Ta8Ru3Mg (P4/mmm)

Ta8Ru3Mg was modelled from Zr8Ru3Zn (P4/mmm; itself a constructed crystal) by replacing Zr by Ta, then replacing Zn by Mg.

How was it computed?
Our DFT code relaxed the cell in r2SCAN, with our DFT code's soft PAW datasets, plane waves to 500 eV, Gaussian smearing of 0.1 eV. That geometry also served for LDA (VASP). A copy was also relaxed with PBEsol (our DFT code) and the machine-learned potential MACE-MPA-0.

Computing times, on virtual CPUs of a shared AMD EPYC server
Method | k-points | One run
r2SCAN (our DFT code) | 10×10×2 | 71 s on 1 CPU
PBEsol (our DFT code) | 10×10×2 | 50 s on 1 CPU
LDA (VASP) | 10×10×2 | not given
r2SCAN+SOC (our DFT code) | 10×10×2 | 87 s on 2 CPUs
MACE-MPA-0 | n/a | under 1 s on 1 CPU
One run is the wall time to compute the 12-atom cell from scratch, at fixed geometry with those k-points, plus any analysis of its bands, orbitals and charges, which differs between methods.

A machine-learned potential finds that this structure, once disturbed, distorts and gains at least 11 meV per atom. The density of states is a broadened average over interpolated bands, and can be 20% or more from the value at the Fermi level itself.

Where are the atoms?
Tetragonal, P4/mmm (No. 123), with a = 3.201 Å, c = 19.891 Å
Mg 1b (0, 0, 1/2)
Ta 2g (0, 0, 0.1653), 2g (0, 0, 0.3244), 2h (1/2, 1/2, 0.0796), 2h (1/2, 1/2, 0.4076)
Ru 1a (0, 0, 0), 2h (1/2, 1/2, 0.2437)

What does the calculation predict?
Property | r2SCAN | PBEsol | MACE-MPA-0 | LDA
Formation energy (eV/atom) | −0.123 | −0.079 | −0.125 | n/a
Volume per atom (Å³) | 16.98 | 16.71 | 17.26 | n/a
Bulk modulus (GPa) | 194 | 192 | 185 | n/a
Density of states within 0.4 eV of E_F (states/eV per atom) | 0.78 | 0.82 | n/a | 0.85
Shear modulus (GPa) | 57 | n/a | 57 | n/a
Highest phonon at Γ (cm⁻¹) | n/a | 293 | 246 | n/a

It has no band gap in r2SCAN, and the states at the Fermi level are mainly Ta d and Ru d.

What is known of its stability?
At 0 K, PBEsol finds no imaginary vibration at the zone centre, though MACE-MPA-0 finds it unstable, with imaginary vibration in a supercell of 48 atoms (down to 60i cm⁻¹).